Relaxed structures: I41/a HfGeO4(001) on Fm-3m SrPo(100)

1 cell of HfGeO4(001) on 1 of SrPo(100), with [010] along [011]; the film is strained by −0.5% and −0.5% in the plane and +0.5% along its normal. The learned potential PET-MAD placed the film on the substrate, for up to three pairs of terminations. DFT then relaxed up to 6 Å on each side of the interface, with the rest of the substrate held and the rest of the film rigid, and the same atoms of each slab alone.

The interface (7 Ge, 7 Hf, 28 O, 6 Po and 6 Sr atoms), relaxed in r2SCAN+rVV10:
54
Lattice="4.8193 0 0 0 4.8193 0 0 0 50.4" pbc="T T F"
Po 4.81 0.007 6.779
Sr 2.401 2.418 6.9
Sr 4.818 0.007 10.191
Po 2.405 2.414 10.218
Po 0 0 13.589
Sr 2.41 2.41 13.589
Sr 0 0 16.997
Po 2.41 2.41 16.997
Sr 2.416 2.401 20.369
Po 0.007 4.811 20.401
Po 2.423 2.392 23.721
Sr 0.014 4.801 23.847
O 0.927 1.119 26.119
O 3.931 3.651 26.12
Hf 2.429 2.385 26.929
Ge 0.02 4.794 27.089
O 3.515 0.891 27.836
O 1.344 3.879 27.836
O 1.272 1.499 28.751
O 3.587 3.271 28.751
Ge 0.02 2.385 29.621
Hf 2.43 4.795 29.623
O 3.995 1.098 30.486
O 0.866 3.671 30.486
O 1.595 1.091 31.389
O 3.264 3.677 31.389
Ge 2.43 2.385 32.254
Hf 0.021 4.794 32.255
O 3.729 1.569 33.123
O 1.126 3.194 33.123
O 1.128 0.785 34.013
O 3.727 3.977 34.011
Hf 0.02 2.384 34.882
Ge 2.431 4.793 34.883
O 3.245 1.276 35.75
O 1.616 3.492 35.751
O 0.836 1.276 36.641
O 4.025 3.494 36.639
Hf 2.431 2.384 37.509
Ge 0.02 4.795 37.508
O 3.535 0.785 38.377
O 1.32 3.978 38.377
O 1.319 1.552 39.288
O 3.538 3.212 39.289
Hf 2.428 4.792 40.149
Ge 0.02 2.382 40.152
O 3.998 1.068 40.97
O 0.857 3.698 40.969
O 1.553 1.151 41.99
O 3.303 3.616 41.99
Hf 0.018 4.792 42.693
Ge 2.428 2.383 42.95
O 3.664 1.338 43.676
O 1.193 3.429 43.677

The strained slab of I41/a HfGeO4(001) alone (7 Ge, 7 Hf and 28 O atoms), relaxed in r2SCAN+rVV10:
42
Lattice="4.8193 0 0 0 4.8193 0 0 0 30.72" pbc="T T F"
O 1.068 1.204 6.567
O 3.801 3.556 6.567
Ge 0.025 4.789 7.293
Hf 2.434 2.38 7.542
O 3.615 0.848 8.255
O 1.254 3.911 8.255
O 1.343 1.542 9.271
O 3.526 3.218 9.271
Ge 0.024 2.38 10.089
Hf 2.434 4.79 10.094
O 4.008 1.083 10.951
O 0.861 3.676 10.951
O 1.604 1.081 11.872
O 3.263 3.679 11.872
Ge 2.433 2.38 12.73
Hf 0.025 4.789 12.731
O 3.733 1.564 13.599
O 1.129 3.19 13.599
O 1.131 0.781 14.489
O 3.731 3.972 14.487
Hf 0.024 2.379 15.357
Ge 2.434 4.788 15.359
O 3.248 1.271 16.226
O 1.62 3.487 16.227
O 0.84 1.271 17.117
O 4.029 3.489 17.115
Hf 2.434 2.379 17.985
Ge 0.024 4.79 17.984
O 3.539 0.78 18.853
O 1.323 3.974 18.853
O 1.322 1.547 19.764
O 3.542 3.207 19.765
Ge 0.023 2.377 20.628
Hf 2.432 4.787 20.625
O 4.002 1.063 21.446
O 0.861 3.694 21.445
O 1.556 1.146 22.466
O 3.307 3.611 22.466
Hf 0.021 4.787 23.169
Ge 2.431 2.379 23.426
O 3.667 1.334 24.152
O 1.197 3.424 24.153
